Relaxed surfaces of Ni3Cu (Pm-3m)

Miller indices refer to the conventional cell with roughly a = 3.5 Å. A slab's termination, or an adsorbate's site, needn't be the most stable one. Unless it was free, the lattice is the bulk crystal's, which may come from another functional.

A (111) slab (6 Cu and 18 Ni atoms, net moment 11.5 μB), relaxed in r2SCAN:
24
Lattice="4.9458 0 0 2.4729 4.2832 0 0 0 24.2355" pbc="T T F"
Cu 4.946 2.855 7.022
Ni 1.229 0.71 7.106
Ni 3.716 0.71 7.106
Ni 2.473 2.864 7.106
Cu 2.473 1.428 9.109
Ni 4.946 1.433 9.077
Ni 3.714 3.567 9.077
Ni 6.178 3.567 9.077
Cu 0 0 11.103
Ni 3.714 2.145 11.108
Ni 6.177 2.145 11.108
Ni 4.946 4.277 11.108
Ni 1.231 0.711 13.128
Ni 3.714 0.711 13.128
Ni 2.473 2.861 13.128
Cu 4.946 2.855 13.132
Cu 2.473 1.428 15.126
Ni 4.946 1.422 15.158
Ni 3.705 3.572 15.158
Ni 6.187 3.572 15.158
Ni 3.716 2.146 17.13
Ni 6.175 2.146 17.13
Ni 4.946 4.275 17.13
Cu 0 0 17.214

A (100) slab (3 Cu and 9 Ni atoms, net moment 5.5 μB), relaxed in r2SCAN with the first 4 atoms held:
12
Lattice="3.4972 0 0 0 3.4972 0 0 0 22.8829" pbc="T T F"
Cu 0 0 10.567
Ni 1.749 1.749 10.567
Ni 1.749 0 12.316
Ni 0 1.749 12.316
Cu 0 0 7.061
Ni 1.749 1.749 7.16
Ni 1.749 0 8.804
Ni 0 1.749 8.804
Cu 0 0 14.06
Ni 1.749 1.749 14.107
Ni 1.749 0 15.79
Ni 0 1.749 15.79

A (221) slab (18 Cu and 54 Ni atoms, net moment 34.5 μB), relaxed in r2SCAN:
72
Lattice="4.9458 0 0 0 14.8373 0 0 0 24.6315" pbc="T T F"
Ni 1.223 1.164 7.191
Ni 3.723 1.164 7.191
Cu 2.473 13.945 7.615
Cu 0 6.636 7.699
Ni 0 13.995 7.702
Ni 2.473 6.589 7.766
Ni 1.224 4.582 8.27
Ni 3.722 4.582 8.27
Ni 1.238 11.941 8.282
Ni 3.708 11.941 8.282
Cu 0 9.864 8.736
Ni 0 2.53 8.764
Cu 2.473 2.534 8.761
Ni 2.473 9.905 8.83
Ni 1.239 0.418 9.388
Ni 3.707 0.418 9.388
Ni 1.245 7.863 9.388
Ni 3.701 7.863 9.388
Ni 0 5.785 9.993
Cu 2.473 5.786 10.034
Cu 0 13.193 10.016
Ni 2.473 13.194 9.987
Ni 1.233 11.11 10.544
Ni 3.713 11.11 10.544
Ni 1.238 3.702 10.563
Ni 3.708 3.702 10.563
Cu 0 1.642 11.136
Ni 2.473 1.637 11.123
Ni 0 9.063 11.138
Cu 2.473 9.06 11.161
Ni 1.24 14.428 11.74
Ni 3.706 14.428 11.74
Ni 1.234 7.017 11.752
Ni 3.712 7.017 11.752
Cu 0 4.946 12.316
Ni 2.473 4.946 12.316
Ni 0 12.364 12.316
Cu 2.473 12.364 12.316
Ni 1.234 2.875 12.879
Ni 3.712 2.875 12.879
Ni 1.24 10.301 12.891
Ni 3.706 10.301 12.891
Ni 0 0.829 13.494
Cu 2.473 0.832 13.471
Cu 0 8.25 13.495
Ni 2.473 8.255 13.509
Ni 1.238 6.189 14.069
Ni 3.708 6.189 14.069
Ni 1.233 13.619 14.088
Ni 3.713 13.619 14.088
Ni 0 4.107 14.639
Cu 2.473 4.106 14.597
Cu 0 11.536 14.616
Ni 2.473 11.535 14.645
Ni 1.245 2.029 15.243
Ni 3.701 2.029 15.243
Ni 1.239 9.473 15.244
Ni 3.707 9.473 15.244
Ni 2.473 14.824 15.802
Cu 0 0.028 15.896
Ni 0 7.362 15.867
Cu 2.473 7.358 15.871
Ni 1.238 12.788 16.35
Ni 3.708 12.788 16.35
Ni 1.224 5.31 16.361
Ni 3.722 5.31 16.361
Cu 0 3.256 16.932
Ni 2.473 3.303 16.866
Ni 0 10.734 16.93
Cu 2.473 10.784 17.017
Ni 1.223 8.728 17.44
Ni 3.723 8.728 17.44

A (110) slab (10 Cu and 30 Ni atoms, net moment 18.6 μB), relaxed in r2SCAN:
40
Lattice="4.9458 0 0 0 6.9944 0 0 0 26.5044" pbc="T T F"
Ni 1.241 5.246 7.229
Ni 3.705 5.246 7.229
Ni 2.473 0.005 8.336
Cu 0 0.098 8.254
Cu 0 3.399 8.254
Ni 2.473 3.492 8.336
Ni 1.247 1.749 9.531
Ni 3.698 1.749 9.531
Ni 1.232 5.246 9.529
Ni 3.714 5.246 9.529
Ni 0 3.506 10.77
Cu 2.473 3.5 10.793
Ni 0 6.986 10.77
Cu 2.473 6.992 10.793
Ni 1.234 1.749 12.004
Ni 3.711 1.749 12.004
Ni 1.233 5.246 12.025
Ni 3.713 5.246 12.025
Cu 0 0 13.252
Ni 2.473 0 13.252
Cu 0 3.497 13.252
Ni 2.473 3.497 13.252
Ni 1.233 1.749 14.479
Ni 3.713 1.749 14.479
Ni 1.234 5.246 14.5
Ni 3.711 5.246 14.5
Ni 0 0.009 15.735
Cu 2.473 0.003 15.711
Ni 0 3.489 15.735
Cu 2.473 3.495 15.711
Ni 1.232 1.749 16.975
Ni 3.714 1.749 16.975
Ni 1.247 5.246 16.973
Ni 3.698 5.246 16.973
Ni 2.473 3.502 18.168
Ni 2.473 6.989 18.168
Cu 0 3.595 18.251
Cu 0 6.896 18.251
Ni 1.241 1.749 19.276
Ni 3.705 1.749 19.276
